Relaxed structures from a DFT study of gaseous BI2; name: boron diiodide

They can include metastable forms and fragments. An ion may have rearranged or come apart. Learned potentials proposed many of the starting structures.

The neutral form of BI2 (1 B and 2 I atoms, doublet), relaxed in ωB97X-D3(BJ):
3
pbc="F F F"
B 0.258 0.519 0.216
I -1.693 0.13 0.823
I 1.436 -0.649 -1.039

The cation of BI2 (1 B and 2 I atoms, charge +1, singlet), relaxed in ωB97X-D3(BJ):
3
pbc="F F F"
B 0.001 0 0.002
I -1.592 0.515 1.024
I 1.591 -0.516 -1.025

The anion of BI2 (1 B and 2 I atoms, charge -1, singlet), relaxed in ωB97X-D3(BJ):
3
pbc="F F F"
B 0.393 0.835 0.316
I -1.724 -0.04 0.745
I 1.33 -0.795 -1.061
